Relaxed structures from a DFT study of interstitial W in B4C (Cm)

They can include metastable forms and reference structures, such as a clean host or a free molecule. Learned potentials proposed many of the starting structures, and made any amorphous part.

A periodic cell (B252C63W, charge -1, net moment 1 μB), relaxed in r2SCAN with forces of up to 0.12 eV/Å left:
316
Lattice="1.4589 0 13.2618 -10.6971 -8.391 -4.4211 10.6971 -8.391 4.4211" pbc="T T T"
B -8.311 -9.288 -3.078
B -8.317 -7.488 -3.078
B -5.37 -9.762 -2.143
B -5.377 -7.023 -2.135
B -4.497 -11.185 -1.625
B -8.883 -8.389 -1.634
B -4.503 -5.601 -1.63
B -6.295 -11.183 -1.518
B -6.298 -5.598 -1.511
C -5.247 -8.394 -1.308
B -2.209 -5.604 -0.858
B -2.217 -11.186 -0.84
B -6.592 -8.387 -0.837
C -3.548 -5.603 -0.356
C -3.553 -11.18 -0.331
C -7.935 -8.387 -0.344
C -2.623 -2.775 -0.115
C -2.644 -13.976 -0.019
B -0.022 -11.181 0.017
B -4.378 -8.386 0.013
C -2.645 -8.385 -0.013
B -3.496 -4.216 0.447
B 0.869 -15.334 0.521
B 0.852 -12.616 0.536
B -3.503 -12.543 0.53
B -3.505 -9.82 0.534
B -7.883 -9.747 0.519
B 0.856 -9.746 0.537
B -7.884 -7.027 0.523
B 0.87 -7.025 0.522
B -3.51 -6.947 0.538
B 0.876 -4.149 0.514
B 0.888 -1.43 0.511
B -1.955 -1.867 1.233
B 2.371 -12.087 1.348
B -6.373 -10.28 1.341
B 2.373 -10.282 1.349
B 2.378 -6.481 1.338
B 2.38 -4.683 1.341
B -1.978 -3.678 1.263
B -0.576 -15.873 1.424
B -2.016 -14.899 1.359
B -2.001 -13.091 1.354
B -0.585 -12.093 1.449
B -0.584 -10.272 1.448
B -4.949 -9.294 1.439
B -2.002 -9.279 1.355
B -4.955 -7.478 1.444
B -2.006 -7.476 1.358
B -6.373 -6.491 1.351
B -0.575 -6.493 1.429
B -0.57 -4.675 1.412
B -0.549 -0.901 1.398
B -3.405 -4.233 2.148
B 0.939 -15.357 2.268
B -3.436 -12.563 2.278
B 0.938 -12.606 2.281
B 5.316 -12.57 2.259
B -7.811 -9.763 2.268
B -3.436 -9.805 2.283
B 0.939 -9.761 2.281
B 5.313 -9.788 2.254
B -7.815 -7.016 2.269
B 0.942 -7.007 2.268
B 5.317 -6.95 2.26
B -3.457 -6.945 2.296
B 0.939 -4.163 2.266
B 5.323 -4.214 2.276
B 0.944 -1.419 2.263
B -2.519 -2.714 2.65
B -2.575 -13.997 2.794
B 1.821 -11.185 2.796
B -2.567 -8.378 2.8
B 6.193 -8.365 2.765
B 1.816 -5.583 2.785
B 0.019 -11.184 2.913
B -4.363 -8.382 2.916
B 4.395 -8.371 2.893
B 0.017 -5.588 2.897
C 5.442 -11.177 3.032
C 1.064 -13.984 3.099
C -3.3 -11.185 3.105
C -7.677 -8.395 3.099
C 1.071 -8.379 3.097
C -3.366 -5.563 3.092
C 5.449 -5.585 3.1
C 1.069 -2.789 3.095
B 8.503 -8.344 3.527
B -0.28 -13.988 3.577
B -4.645 -11.189 3.573
B 4.116 -11.185 3.56
B -9.02 -8.382 3.568
B -0.27 -8.401 3.572
B 4.107 -5.59 3.578
B -0.278 -2.802 3.565
B -4.743 -5.294 3.742
C 7.164 -8.334 4.017
C -1.619 -13.988 4.082
C -5.985 -11.188 4.073
C 2.781 -11.185 4.08
C -1.606 -8.405 4.083
C -6.092 -5.698 4.137
C 2.764 -5.585 4.074
C -1.612 -2.76 4.059
B 6.341 -11.172 4.314
W -3.662 -3.666 4.349
B 1.938 -13.983 4.418
C 3.672 -13.987 4.397
B -2.432 -11.191 4.426
C -0.699 -11.191 4.402
B -6.815 -8.421 4.43
C -5.076 -8.41 4.408
B 1.942 -8.384 4.417
C 3.667 -8.367 4.382
B -2.436 -5.658 4.425
C -0.698 -5.602 4.398
B 6.321 -5.583 4.423
B 1.942 -2.793 4.415
C 3.677 -2.79 4.391
B 7.253 -9.716 4.814
B -1.561 -12.629 4.948
B 2.818 -12.548 4.946
B -5.934 -9.843 4.947
B 2.825 -9.819 4.939
B -5.951 -7.006 4.949
B 7.185 -7.02 4.948
B 2.813 -6.944 4.939
B 2.82 -4.226 4.937
B -1.556 -9.76 4.952
B -1.543 -7.062 4.957
B -1.53 -4.172 4.974
B 5.748 -12.062 5.731
B 5.775 -10.204 5.666
B 4.338 -9.251 5.722
B -0.061 -15.88 5.75
B 1.364 -14.892 5.844
B 1.373 -13.073 5.85
B 4.331 -13.08 5.756
B -0.047 -12.092 5.764
B -0.042 -10.292 5.765
B -4.429 -9.314 5.772
B 1.383 -9.302 5.85
B -4.429 -7.523 5.773
B 1.381 -7.486 5.849
B 4.325 -7.467 5.758
B -0.033 -6.514 5.773
B -0.023 -4.714 5.784
B 1.381 -3.704 5.849
B 4.328 -3.688 5.757
B 1.37 -1.886 5.846
B -0.052 -0.896 5.757
B -3 -12.097 5.859
B -2.998 -10.286 5.863
B -7.379 -9.326 5.857
B -7.382 -7.517 5.868
B -2.972 -6.591 5.885
B 5.742 -6.49 5.852
B 5.748 -4.676 5.852
B -2.987 -4.817 6.058
B 7.346 -9.675 6.527
B -1.481 -12.614 6.695
B 2.897 -12.56 6.696
B -5.866 -9.833 6.699
B -1.476 -9.779 6.7
B 2.912 -9.806 6.688
B -1.455 -7.061 6.707
B -5.867 -7.005 6.701
B 2.892 -6.96 6.687
B 7.215 -7.043 6.727
B -1.428 -4.209 6.734
B 2.894 -4.213 6.684
B 6.259 -10.966 7.057
B 3.752 -13.998 7.234
B -0.595 -11.194 7.214
B -4.99 -8.415 7.218
B 3.777 -8.366 7.218
B -0.561 -5.624 7.223
B 3.765 -2.792 7.205
B 1.96 -13.981 7.313
B -2.397 -11.194 7.33
B -6.784 -8.412 7.328
B 1.977 -8.392 7.319
B 10.711 -8.392 7.311
B 6.33 -5.596 7.328
B 1.969 -2.796 7.314
B -2.365 -5.647 7.382
C -1.356 -13.99 7.515
C -5.723 -11.193 7.533
C 3.049 -11.181 7.519
C -1.336 -8.418 7.537
C 7.282 -8.429 7.507
C 3.028 -5.58 7.509
C -1.376 -2.808 7.518
C -5.757 -5.674 7.575
B 1.717 -11.181 8.021
B -2.69 -8.403 7.989
B 1.695 -5.606 7.998
B 5.935 -8.898 8.095
C 0.36 -11.187 8.5
C 5.673 -10.482 8.499
C -4.029 -8.398 8.501
C 4.644 -8.279 8.544
C 0.365 -5.61 8.518
B -0.485 -13.982 8.836
C 1.248 -13.984 8.809
B -4.855 -11.185 8.847
C -3.122 -11.188 8.823
B 4.013 -11.163 8.799
B -9.222 -8.382 8.826
C -7.496 -8.388 8.815
C 1.258 -8.396 8.825
B 8.196 -8.404 8.812
C 9.975 -8.388 8.8
C -3.117 -5.617 8.839
B 3.88 -5.56 8.846
C 5.618 -5.574 8.82
B -0.492 -2.797 8.831
C 1.244 -2.799 8.8
B -0.474 -8.404 8.854
B -4.862 -5.618 8.857
B 4.753 -6.971 9.348
B 9.113 -6.968 9.349
B 0.389 -1.358 9.346
B 0.389 -15.416 9.359
B 4.801 -12.742 9.421
B -3.985 -12.62 9.368
B 0.392 -12.547 9.36
B -3.979 -9.752 9.369
B 0.395 -9.834 9.376
B 9.137 -9.792 9.359
B 4.607 -9.603 9.396
B -3.987 -7.045 9.377
B 0.396 -6.967 9.376
B -3.988 -4.171 9.371
B 0.392 -4.236 9.355
B 4.762 -4.144 9.366
B 1.904 -14.89 10.183
B 1.911 -13.082 10.16
B -2.476 -12.086 10.19
B 3.349 -12.096 10.242
B -2.474 -10.287 10.192
B 6.296 -10.341 10.207
B 1.897 -9.299 10.202
B 1.905 -7.491 10.194
B -2.479 -6.508 10.198
B 6.263 -6.48 10.182
B -2.478 -4.706 10.188
B 6.269 -4.683 10.186
B 1.896 -3.69 10.175
B 1.895 -1.901 10.169
B -1.056 -14.888 10.266
B -1.052 -13.073 10.271
B -5.426 -10.273 10.275
B 3.294 -10.307 10.291
B -1.051 -9.303 10.284
B 7.687 -9.296 10.308
B -1.053 -7.49 10.281
B 7.676 -7.48 10.267
B -5.431 -6.512 10.287
B 3.315 -6.474 10.279
B 3.316 -4.663 10.278
B -1.054 -3.709 10.257
B -1.057 -1.879 10.253
B 6.211 -12.243 10.58
B 0.465 -15.401 11.105
B 0.469 -12.558 11.107
B 0.459 -9.813 11.126
B 4.845 -9.762 11.112
B 9.211 -9.815 11.111
B 0.463 -6.971 11.119
B 4.829 -6.996 11.107
B 9.205 -6.969 11.101
B 0.466 -4.217 11.098
B 4.834 -4.161 11.116
B 0.467 -1.368 11.09
B 4.716 -12.652 11.225
B 1.338 -13.977 11.624
B 1.336 -8.391 11.641
B 10.084 -8.389 11.623
B 5.705 -5.581 11.628
B 1.336 -2.792 11.613
B -0.46 -13.979 11.743
B 8.288 -8.381 11.74
B 3.911 -5.581 11.744
B -0.448 -2.793 11.698
B 3.877 -11.18 11.785
B 5.626 -11.202 11.752
B -0.461 -8.39 11.756
C 0.584 -11.19 11.946
C 4.958 -8.377 11.933
C 0.594 -5.587 11.933
B 3.602 -13.976 12.437
B 7.974 -11.181 12.424
B 3.616 -8.395 12.404
B 7.996 -5.59 12.405
B 3.625 -2.798 12.404
C 2.259 -13.969 12.93
C 2.282 -8.389 12.932
C 11.034 -8.384 12.911
C 6.659 -5.58 12.915
C 2.284 -2.791 12.906
C 6.648 -11.172 12.975
C 7.561 -8.376 13.226
C 3.192 -5.586 13.234
C 3.157 -11.173 13.254
B 5.823 -8.371 13.252
B 1.462 -5.589 13.254
B 6.7 -9.8 13.793
B 6.702 -6.939 13.773
B 8.213 -9.271 14.592
B 8.211 -7.474 14.586
B 5.259 -13.087 14.695
B 5.253 -9.277 14.688
B 5.259 -7.463 14.686
B 5.267 -3.7 14.697
C 11.311 -8.391 16.343

A periodic cell (B252C63W, charge +1, net moment 1 μB), relaxed in r2SCAN with forces of up to 0.21 eV/Å left:
316
Lattice="1.4589 0 13.2618 -10.6971 -8.391 -4.4211 10.6971 -8.391 4.4211" pbc="T T T"
B -8.315 -9.291 -3.079
B -8.318 -7.492 -3.077
B -5.376 -9.766 -2.143
B -5.378 -7.026 -2.132
B -4.503 -11.188 -1.627
B -8.881 -8.392 -1.632
B -4.505 -5.603 -1.624
B -6.299 -11.187 -1.518
B -6.301 -5.6 -1.51
C -5.247 -8.397 -1.309
B -2.209 -5.61 -0.862
B -2.222 -11.186 -0.843
B -6.591 -8.394 -0.837
C -3.558 -11.182 -0.335
C -7.934 -8.393 -0.343
C -3.546 -5.6 -0.348
C -2.633 -2.781 -0.086
C -2.645 -13.979 -0.028
B -0.021 -11.186 0.012
B -4.376 -8.387 0.01
C -2.642 -8.39 -0.016
B 0.867 -15.344 0.524
B 0.856 -12.621 0.531
B -3.504 -12.544 0.522
B -3.505 -9.824 0.53
B -7.879 -9.75 0.522
B 0.856 -9.749 0.534
B -7.883 -7.033 0.521
B -3.501 -6.952 0.533
B 0.873 -7.027 0.523
B -3.517 -4.224 0.466
B 0.873 -4.153 0.516
B 0.878 -1.435 0.515
B -1.999 -14.884 1.339
B -1.998 -13.083 1.344
B 2.374 -12.09 1.345
B -6.368 -10.28 1.343
B 2.372 -10.287 1.345
B -1.998 -9.29 1.349
B -1.993 -7.491 1.348
B -6.372 -6.491 1.349
B 2.381 -6.485 1.338
B 2.381 -4.687 1.34
B -1.984 -3.682 1.275
B -1.986 -1.856 1.275
B -0.575 -15.873 1.424
B -0.58 -12.095 1.443
B -0.583 -10.279 1.444
B -4.946 -9.292 1.438
B -4.947 -7.474 1.442
B -0.571 -6.501 1.43
B -0.571 -4.683 1.419
B -0.562 -0.898 1.412
B -3.415 -4.23 2.173
B 0.939 -15.361 2.27
B -3.432 -12.558 2.271
B 0.939 -12.612 2.276
B 5.317 -12.573 2.265
B -7.806 -9.763 2.272
B -3.434 -9.808 2.28
B 0.939 -9.767 2.277
B 5.313 -9.798 2.257
B -7.815 -7.017 2.268
B -3.424 -6.963 2.281
B 0.948 -7.013 2.268
B 5.316 -6.958 2.258
B 0.941 -4.17 2.267
B 5.318 -4.217 2.272
B 0.941 -1.42 2.265
B -2.5 -2.743 2.667
B -2.56 -13.985 2.787
B 1.816 -11.19 2.791
B -2.555 -8.388 2.795
B 6.19 -8.375 2.767
B 1.821 -5.588 2.786
B 0.018 -11.191 2.912
B -4.355 -8.379 2.91
B 4.393 -8.381 2.89
B 0.027 -5.598 2.899
C 5.441 -11.182 3.049
C 1.066 -13.989 3.095
C -3.3 -11.187 3.1
C -7.677 -8.391 3.099
C 1.076 -8.384 3.09
C -3.312 -5.588 3.095
C 5.45 -5.591 3.093
C 1.078 -2.793 3.097
B 8.496 -8.351 3.527
B -0.267 -2.846 3.541
B -0.276 -13.987 3.572
B -4.643 -11.182 3.574
B 4.104 -11.192 3.553
B -9.02 -8.386 3.57
B -0.264 -8.42 3.561
B 4.108 -5.588 3.569
B -4.661 -5.358 3.708
C 7.157 -8.353 4.03
C -1.615 -13.993 4.079
C -5.981 -11.185 4.078
C 2.771 -11.191 4.075
C -1.597 -8.416 4.082
C -6.049 -5.621 4.096
C 2.768 -5.588 4.075
C -1.599 -2.801 4.077
B 6.333 -11.171 4.333
B 1.934 -13.991 4.415
C 3.667 -13.988 4.395
B -2.435 -11.196 4.422
C -0.701 -11.198 4.402
B -6.807 -8.396 4.421
C -5.072 -8.389 4.399
B 1.941 -8.387 4.411
C 3.665 -8.376 4.377
B -2.386 -5.672 4.437
C -0.671 -5.625 4.412
B 6.319 -5.586 4.413
W -3.62 -3.639 4.392
B 1.949 -2.797 4.421
C 3.681 -2.793 4.394
B 7.223 -9.722 4.849
B -1.565 -12.634 4.945
B 2.804 -12.552 4.939
B -5.932 -9.829 4.943
B -1.557 -9.77 4.95
B 2.812 -9.826 4.93
B -5.941 -6.959 4.941
B 7.191 -7.019 4.932
B 2.814 -6.947 4.934
B 2.829 -4.229 4.941
B -1.523 -7.089 4.965
B -1.46 -4.219 5.001
B 4.312 -13.084 5.749
B 5.73 -12.08 5.749
B 5.749 -10.208 5.692
B 4.319 -9.264 5.716
B 4.324 -7.476 5.748
B -0.056 -15.89 5.756
B 1.365 -14.901 5.844
B 1.363 -13.086 5.846
B -0.055 -12.1 5.766
B -0.048 -10.299 5.769
B -7.376 -9.308 5.85
B -4.427 -9.3 5.766
B 1.375 -9.301 5.845
B -4.427 -7.506 5.768
B 1.388 -7.492 5.848
B -0.019 -6.526 5.781
B 5.747 -6.494 5.843
B 0.011 -4.723 5.803
B 5.75 -4.679 5.848
B 4.335 -3.689 5.76
B -0.046 -0.907 5.764
B -3.007 -12.103 5.852
B -3.005 -10.287 5.855
B -7.379 -7.494 5.857
B -2.957 -6.591 5.882
B 1.399 -3.707 5.858
B 1.377 -1.892 5.852
B -2.924 -4.832 6.054
B 7.273 -9.714 6.595
B -1.493 -12.622 6.692
B 2.875 -12.565 6.686
B -5.864 -9.821 6.693
B -1.486 -9.785 6.699
B 2.894 -9.813 6.678
B -1.442 -7.069 6.718
B -5.866 -6.985 6.696
B 2.894 -6.965 6.685
B 7.256 -7.009 6.685
B 2.906 -4.216 6.69
B -1.406 -4.215 6.752
B 6.109 -10.992 7.116
B 3.75 -13.988 7.216
B -0.621 -11.203 7.215
B -4.988 -8.402 7.214
B 3.769 -8.383 7.193
B -0.549 -5.637 7.241
B 3.772 -2.792 7.208
B 1.956 -13.988 7.313
B -2.414 -11.2 7.325
B -6.784 -8.402 7.322
B 1.974 -8.395 7.319
B 10.716 -8.394 7.315
B 6.34 -5.589 7.32
B 1.977 -2.799 7.322
B -2.345 -5.661 7.401
C -1.362 -13.998 7.515
C -5.729 -11.191 7.521
C 2.958 -11.184 7.5
C -1.343 -8.426 7.54
C 7.368 -8.397 7.496
C 3.034 -5.59 7.507
C -1.368 -2.817 7.523
C -5.761 -5.648 7.57
B 1.622 -11.191 7.979
B -2.692 -8.422 8.007
B 6.025 -8.366 7.995
B 1.707 -5.607 8.015
C 0.306 -11.193 8.518
C 5.411 -10.92 8.523
C -4.035 -8.398 8.502
C 4.687 -8.341 8.505
C 0.374 -5.615 8.529
B -0.492 -13.99 8.837
C 1.241 -13.986 8.81
B -4.863 -11.188 8.842
C -3.131 -11.191 8.819
B 3.818 -11.178 8.833
B -9.23 -8.388 8.828
C -7.502 -8.392 8.813
C 1.253 -8.401 8.824
B 8.244 -8.402 8.825
C 9.992 -8.399 8.806
C -3.113 -5.625 8.845
B 3.886 -5.579 8.84
C 5.619 -5.585 8.815
B -0.482 -2.802 8.839
C 1.25 -2.802 8.808
B -0.478 -8.407 8.858
B -4.86 -5.618 8.858
B 4.69 -9.702 9.349
B 0.385 -15.423 9.358
B 4.778 -12.673 9.39
B -3.992 -12.622 9.365
B 0.377 -12.555 9.367
B -3.988 -9.756 9.369
B 0.383 -9.836 9.381
B 9.153 -9.811 9.361
B -3.987 -7.05 9.381
B 0.395 -6.972 9.38
B 4.749 -7.002 9.365
B 9.126 -6.964 9.356
B -3.984 -4.176 9.374
B 0.396 -4.239 9.365
B 4.762 -4.15 9.364
B 0.39 -1.362 9.352
B 1.897 -14.889 10.182
B 1.891 -13.09 10.178
B -2.482 -12.09 10.187
B -2.481 -10.29 10.191
B 6.261 -10.339 10.199
B 1.887 -9.296 10.203
B 1.899 -7.499 10.195
B -2.48 -6.511 10.205
B 6.265 -6.492 10.183
B -2.476 -4.707 10.194
B 6.269 -4.694 10.183
B 1.901 -3.694 10.179
B 1.899 -1.897 10.173
B -1.061 -14.897 10.267
B -1.064 -13.082 10.273
B 3.316 -12.103 10.268
B -5.434 -10.278 10.274
B 3.298 -10.274 10.28
B -1.058 -9.304 10.288
B 7.683 -9.31 10.274
B -1.055 -7.491 10.284
B 7.683 -7.489 10.265
B -5.432 -6.514 10.287
B 3.312 -6.493 10.277
B 3.318 -4.678 10.273
B -1.052 -3.713 10.266
B -1.055 -1.886 10.259
B 6.238 -12.266 10.595
B 0.459 -15.408 11.106
B 0.455 -12.564 11.112
B 0.455 -9.818 11.129
B 4.857 -9.768 11.1
B 9.206 -9.828 11.111
B 0.461 -6.974 11.123
B 4.829 -7.011 11.11
B 9.206 -6.977 11.105
B 0.468 -4.221 11.106
B 4.835 -4.169 11.113
B 0.466 -1.372 11.098
B 4.733 -12.629 11.228
B 1.326 -13.985 11.628
B 1.332 -8.395 11.644
B 10.079 -8.399 11.627
B 5.707 -5.591 11.628
B 1.34 -2.794 11.62
B -0.467 -13.986 11.741
B 8.281 -8.395 11.737
B 3.911 -5.591 11.743
B -0.449 -2.797 11.713
B 3.865 -11.178 11.775
B 5.626 -11.198 11.75
B -0.464 -8.394 11.757
C 0.58 -11.194 11.946
C 4.958 -8.393 11.926
C 0.595 -5.591 11.936
B 3.617 -8.39 12.415
B 7.993 -5.589 12.414
B 3.623 -2.795 12.41
B 3.596 -14.011 12.458
B 7.991 -11.181 12.453
C 2.252 -13.979 12.93
C 2.283 -8.391 12.931
C 11.032 -8.392 12.912
C 6.654 -5.587 12.917
C 2.283 -2.795 12.914
C 6.652 -11.182 12.963
C 3.158 -11.176 13.25
C 7.559 -8.386 13.225
C 3.192 -5.589 13.235
B 5.824 -8.383 13.25
B 1.461 -5.593 13.257
B 6.703 -9.809 13.79
B 6.7 -6.947 13.772
B 8.214 -9.282 14.594
B 8.21 -7.484 14.586
B 5.26 -13.088 14.695
B 5.253 -9.29 14.686
B 5.258 -7.474 14.682
B 5.263 -3.702 14.694
C 11.305 -8.395 16.348

A periodic cell (B252C63W, charge +3, net moment 1 μB), relaxed in r2SCAN:
316
Lattice="1.4589 0 13.2618 -10.6971 -8.391 -4.4211 10.6971 -8.391 4.4211" pbc="T T T"
B -8.288 -9.282 -3.061
B -8.293 -7.475 -3.079
B -5.366 -7.015 -2.153
B -5.367 -9.761 -2.15
B -4.494 -11.184 -1.634
B -8.822 -8.361 -1.617
B -4.5 -5.585 -1.642
B -6.287 -11.185 -1.514
B -6.297 -5.595 -1.524
C -5.225 -8.386 -1.329
B -2.209 -11.181 -0.851
B -2.221 -5.668 -0.89
B -6.556 -8.382 -0.83
C -2.97 -2.772 -0.411
C -3.548 -11.185 -0.345
C -7.896 -8.38 -0.329
C -3.545 -5.605 -0.349
C -2.638 -13.969 -0.025
B -4.368 -8.394 -0.002
C -2.637 -8.396 -0.021
B 0.917 -15.298 0.515
B 0.875 -12.611 0.523
B -3.502 -12.537 0.521
B -3.5 -9.831 0.523
B 0.876 -9.754 0.523
B -7.866 -9.748 0.522
B 0.908 -7.063 0.518
B -7.869 -7.021 0.528
B -3.499 -6.963 0.53
B -3.423 -4.249 0.495
B 0.899 -4.207 0.548
B 0.901 -1.378 0.548
W -1.297 -2.744 0.558
B -1.983 -14.847 1.338
B -1.993 -13.062 1.343
B 2.384 -12.085 1.345
B -6.36 -10.288 1.338
B 2.384 -10.283 1.345
B -1.993 -9.299 1.346
B -6.363 -6.491 1.348
B 2.406 -6.504 1.341
B -0.534 -15.789 1.42
B -0.571 -12.088 1.43
B -0.572 -10.275 1.431
B -4.943 -9.304 1.428
B -4.946 -7.488 1.432
B -1.993 -7.506 1.353
B -0.539 -6.568 1.427
B 2.41 -4.697 1.358
B -0.49 -4.807 1.507
B -0.484 -0.757 1.51
B -2.04 -4.152 1.683
B 0.98 -15.322 2.281
B -3.431 -12.551 2.273
B 0.943 -12.6 2.271
B 5.308 -12.565 2.253
B -7.794 -9.762 2.266
B -3.432 -9.82 2.273
B 0.943 -9.766 2.271
B 5.31 -9.806 2.251
B -7.802 -7.014 2.273
B -3.437 -6.992 2.28
B 0.979 -7.043 2.28
B 5.328 -6.965 2.264
B -3.517 -4.291 2.343
B 0.993 -4.196 2.313
B 5.33 -4.217 2.272
B 0.994 -1.393 2.319
B -2.548 -13.963 2.793
B 1.802 -11.184 2.792
B -2.556 -8.404 2.796
B 6.192 -8.393 2.776
B 1.869 -5.618 2.802
B -2.478 -2.797 2.775
B 0.013 -11.183 2.902
B -4.357 -8.405 2.904
B 4.398 -8.387 2.892
B 0.085 -5.636 2.95
C 1.083 -13.966 3.106
C -3.304 -11.187 3.102
C 5.327 -11.186 3.059
C -7.662 -8.392 3.092
C 1.078 -8.4 3.107
C 5.47 -5.593 3.091
C 1.071 -2.794 3.103
C -3.358 -5.661 3.161
B 3.99 -11.187 3.534
B -9.008 -8.36 3.544
B 8.471 -8.309 3.523
B -0.26 -13.945 3.589
B -4.645 -11.183 3.584
B -0.266 -8.417 3.588
B -4.691 -5.653 3.65
B 4.137 -5.598 3.584
B -0.234 -2.803 3.69
C -1.603 -13.972 4.081
C -5.987 -11.187 4.083
C 2.702 -11.187 4.112
C -1.607 -8.399 4.084
C 7.147 -8.367 4.07
C -6.033 -5.593 4.1
C 2.799 -5.601 4.09
C -1.602 -2.794 4.106
B 6.216 -11.197 4.335
B 1.948 -13.98 4.427
C 3.681 -13.978 4.394
B -2.435 -11.185 4.423
C -0.702 -11.185 4.398
B -6.809 -8.393 4.42
C -5.079 -8.4 4.399
B 1.946 -8.391 4.426
C 3.679 -8.396 4.389
B -2.431 -5.615 4.435
C -0.69 -5.613 4.402
B 6.327 -5.584 4.416
B 1.964 -2.795 4.425
C 3.69 -2.797 4.394
B -5.94 -9.831 4.947
B -1.559 -9.754 4.95
B 7.275 -9.729 4.906
B 2.829 -6.96 4.946
B 7.198 -7.009 4.94
B 2.83 -4.236 4.943
B -1.56 -12.615 4.95
B 2.803 -12.547 4.956
B 2.798 -9.827 4.954
B -5.948 -6.96 4.952
B -1.556 -7.047 4.951
B -1.562 -4.175 4.95
B -0.043 -15.867 5.768
B 4.316 -13.088 5.76
B -0.051 -12.086 5.769
B -0.05 -10.285 5.77
B 5.712 -10.305 5.847
B -4.429 -9.299 5.769
B 4.311 -9.29 5.75
B -4.428 -7.497 5.766
B 4.335 -7.495 5.761
B -0.046 -6.503 5.767
B -0.045 -4.7 5.762
B 1.382 -3.708 5.848
B 4.335 -3.696 5.761
B 1.385 -1.883 5.85
B -0.039 -0.89 5.766
B 1.379 -14.892 5.855
B 1.367 -13.079 5.862
B -3.004 -12.091 5.857
B 5.732 -12.093 5.852
B -3.004 -10.278 5.857
B -7.38 -9.295 5.853
B 1.369 -9.292 5.864
B -7.385 -7.482 5.855
B 1.382 -7.479 5.857
B -3 -6.515 5.863
B 5.753 -6.498 5.851
B -3.004 -4.697 5.856
B 5.754 -4.681 5.851
B 8.622 -9.707 6.179
B -1.487 -12.606 6.697
B 2.885 -12.559 6.699
B -5.876 -9.814 6.699
B -1.486 -9.764 6.697
B 2.888 -9.814 6.7
B -5.863 -6.969 6.693
B -1.482 -7.024 6.698
B 2.903 -6.969 6.693
B 7.275 -6.984 6.688
B -1.487 -4.18 6.687
B 2.902 -4.22 6.688
B 7.114 -9.757 6.756
B 3.755 -13.982 7.214
B -0.613 -11.185 7.215
B -4.988 -8.395 7.214
B 3.775 -8.394 7.209
B -0.608 -5.601 7.206
B 3.776 -2.795 7.206
B 1.964 -13.985 7.327
B -2.41 -11.185 7.324
B 6.289 -11.217 7.322
B -6.782 -8.386 7.317
B 1.974 -8.387 7.33
B -2.404 -5.601 7.325
B 6.346 -5.58 7.329
B 1.988 -2.795 7.31
B 10.79 -8.342 7.38
C -1.356 -13.981 7.521
C -5.786 -11.188 7.542
C 3.013 -11.187 7.522
C -1.354 -8.392 7.524
C 7.445 -8.339 7.522
C -5.724 -5.596 7.51
C 3.038 -5.592 7.509
C -1.356 -2.794 7.485
B 1.669 -11.186 7.998
B -2.698 -8.399 7.995
B 6.076 -8.399 7.957
B 1.691 -5.617 7.965
C 0.333 -11.185 8.506
C -4.039 -8.393 8.5
C 4.742 -8.394 8.489
C 0.354 -5.606 8.478
B -0.486 -13.979 8.839
C 1.247 -13.981 8.818
B -4.872 -11.187 8.845
C -3.136 -11.186 8.81
B 3.876 -11.187 8.844
C 5.61 -11.2 8.817
C -7.498 -8.364 8.811
B -0.483 -8.391 8.84
C 1.25 -8.389 8.819
C 10.024 -8.365 8.831
B -4.86 -5.596 8.83
C -3.131 -5.594 8.808
B 3.893 -5.594 8.835
C 5.624 -5.586 8.818
B -0.466 -2.794 8.777
C 1.261 -2.794 8.788
B 8.289 -8.373 8.855
B -3.996 -4.156 9.349
B 0.407 -4.242 9.309
B 0.41 -1.346 9.304
B 0.388 -15.413 9.359
B -3.988 -12.62 9.362
B 4.744 -12.626 9.374
B 0.384 -12.544 9.366
B -3.988 -9.751 9.361
B 0.387 -9.826 9.367
B 4.766 -9.752 9.359
B 9.144 -9.813 9.375
B -3.983 -7.032 9.357
B 0.392 -6.955 9.359
B 4.773 -7.028 9.357
B 9.148 -6.931 9.369
B 4.761 -4.153 9.365
B 1.897 -14.88 10.184
B 1.894 -13.079 10.185
B -2.479 -12.084 10.179
B 6.272 -12.096 10.179
B -2.478 -10.285 10.18
B 6.276 -10.29 10.175
B 1.897 -9.289 10.184
B 1.901 -7.492 10.181
B -2.475 -6.492 10.176
B 6.274 -6.482 10.182
B -2.489 -4.693 10.159
B 6.271 -4.681 10.19
B -1.052 -3.733 10.171
B 1.897 -3.71 10.162
B 1.897 -1.881 10.16
B -1.049 -1.849 10.166
B -1.059 -14.891 10.27
B -1.059 -13.072 10.272
B 3.313 -12.089 10.282
B -5.421 -10.28 10.279
B 3.32 -10.271 10.275
B -1.056 -9.296 10.274
B 7.695 -9.291 10.268
B -1.054 -7.478 10.271
B 7.695 -7.468 10.27
B -5.417 -6.501 10.264
B 3.322 -6.509 10.264
B 3.321 -4.692 10.27
B 0.453 -1.34 11.049
B 0.457 -15.394 11.109
B 0.459 -12.555 11.113
B 4.837 -12.607 11.114
B 0.462 -9.812 11.114
B 4.845 -9.763 11.106
B 9.212 -9.802 11.108
B 0.463 -6.973 11.108
B 4.842 -7.017 11.105
B 9.213 -6.956 11.115
B 0.45 -4.245 11.055
B 4.823 -4.171 11.117
B 1.335 -13.976 11.631
B 5.717 -11.187 11.622
B 1.34 -8.392 11.631
B 10.087 -8.379 11.627
B 5.712 -5.588 11.631
B -0.569 -2.784 11.551
B 1.308 -2.793 11.576
B -0.462 -13.974 11.745
B 3.92 -11.181 11.748
B -0.458 -8.392 11.748
B 8.29 -8.381 11.74
B 3.919 -5.6 11.733
C 0.593 -11.184 11.938
C 4.977 -8.388 11.926
C 0.595 -5.583 11.938
B 3.631 -13.953 12.394
B 7.999 -11.189 12.395
B 3.633 -8.41 12.393
B 7.997 -5.579 12.416
B 3.567 -2.795 12.442
C 2.296 -13.959 12.911
C 6.664 -11.187 12.91
C 2.299 -8.404 12.913
C 11.049 -8.37 12.898
C 6.657 -5.587 12.92
C 2.213 -2.789 12.953
B 1.482 -16.712 13.248
C 3.196 -11.182 13.239
B 5.836 -8.384 13.248
C 7.564 -8.386 13.225
C 3.201 -5.614 13.23
B 1.458 -11.183 13.259
B 1.479 -5.647 13.253
B 6.701 -9.825 13.769
B 6.713 -6.948 13.775
B 8.209 -9.285 14.576
B 8.219 -7.487 14.595
B 5.26 -13.083 14.682
B 5.26 -9.288 14.681
B 5.277 -7.478 14.681
B 5.276 -3.701 14.7
C 11.289 -8.394 16.36
